Relaxed crystal structures

TlCu2O4 (C2/c), relaxed in r2SCAN:
{"group": "C2/c", "cell": {"a": 7.847, "b": 9.663, "c": 5.561, "beta": 133.47}, "sites": [["Tl", "4e", 0, 0.3744, 0.25], ["Cu", "4a", 0, 0, 0], ["Cu", "4c", 0.25, 0.25, 0], ["O", "8f", 0.1556, 0.1737, 0.1932], ["O", "8f", 0.2123, 0.4204, 0.1095]]}

TlCuFeSe2 (I-4m2), relaxed in r2SCAN:
{"group": "I-4m2", "cell": {"a": 3.969, "c": 14.097}, "sites": [["Tl", "2a", 0, 0, 0], ["Cu", "2c", 0, 0.5, 0.25], ["Fe", "2d", 0, 0.5, 0.75], ["Se", "4e", 0, 0, 0.3552]]}

TlCuMn2Se3 (Cmme), relaxed in r2SCAN:
{"group": "Cmme", "cell": {"a": 8.146, "b": 7.963, "c": 10.122}, "sites": [["Tl", "4d", 0, 0, 0.5], ["Cu", "4g", 0, 0.25, 0.1671], ["Mn", "8l", 0.25, 0, 0.1568], ["Se", "4c", 0, 0, 0], ["Se", "8n", 0.2465, 0.25, 0.3016]]}

LiTlCu2O4 (P42/mmc), relaxed in r2SCAN:
{"group": "P4_2/mmc", "cell": {"a": 5.648, "c": 5.474}, "sites": [["Tl", "2c", 0, 0.5, 0], ["Li", "2e", 0, 0, 0.25], ["Cu", "4k", 0.2592, 0.5, 0.5], ["O", "8n", 0.2561, 0.2561, 0.25]]}

TlCu2F5 (C2/c), relaxed in r2SCAN:
{"group": "C2/c", "cell": {"a": 8.953, "b": 10.396, "c": 7.082, "beta": 135.32}, "sites": [["Tl", "4e", 0, 0.6166, 0.25], ["Cu", "4a", 0, 0, 0], ["Cu", "4d", 0.25, 0.25, 0.5], ["F", "4e", 0, 0.9317, 0.25], ["F", "8f", 0.6943, 0.1046, 0.8027], ["F", "8f", 0.157, 0.1494, 0.212]]}

TlCuAuO4 (C2/c), relaxed in r2SCAN:
{"group": "C2/c", "cell": {"a": 8.112, "b": 9.998, "c": 5.794, "beta": 134.4}, "sites": [["Tl", "4e", 0, 0.3735, 0.25], ["Cu", "4a", 0, 0, 0], ["Au", "4c", 0.25, 0.25, 0], ["O", "8f", 0.1568, 0.1699, 0.2106], ["O", "8f", 0.2083, 0.4246, 0.1225]]}

TlAgCuO4 (C2/c), relaxed in r2SCAN:
{"group": "C2/c", "cell": {"a": 8.145, "b": 9.995, "c": 5.769, "beta": 135.32}, "sites": [["Tl", "4e", 0, 0.3753, 0.25], ["Cu", "4a", 0, 0, 0], ["Ag", "4c", 0.25, 0.25, 0], ["O", "8f", 0.1522, 0.1698, 0.2051], ["O", "8f", 0.2055, 0.4256, 0.1193]]}

TlAgCuF5 (C2/c), relaxed in r2SCAN:
{"group": "C2/c", "cell": {"a": 8.914, "b": 10.897, "c": 7.301, "beta": 135.69}, "sites": [["Tl", "4e", 0, 0.6121, 0.25], ["Cu", "4a", 0, 0, 0], ["Ag", "4d", 0.25, 0.25, 0.5], ["F", "4e", 0, 0.9481, 0.25], ["F", "8f", 0.6951, 0.0927, 0.7913], ["F", "8f", 0.1423, 0.1488, 0.1787]]}

TlCuMnF6 (C2/c), relaxed in r2SCAN:
{"group": "C2/c", "cell": {"a": 10.298, "b": 10.63, "c": 6.858, "beta": 133.06}, "sites": [["Tl", "4e", 0, 0.6637, 0.25], ["Cu", "4a", 0, 0, 0], ["Mn", "4d", 0.25, 0.25, 0.5], ["F", "4e", 0, 0.9207, 0.25], ["F", "4e", 0, 0.3073, 0.25], ["F", "8f", 0.7868, 0.1586, 0.8182], ["F", "8f", 0.1913, 0.106, 0.2706]]}
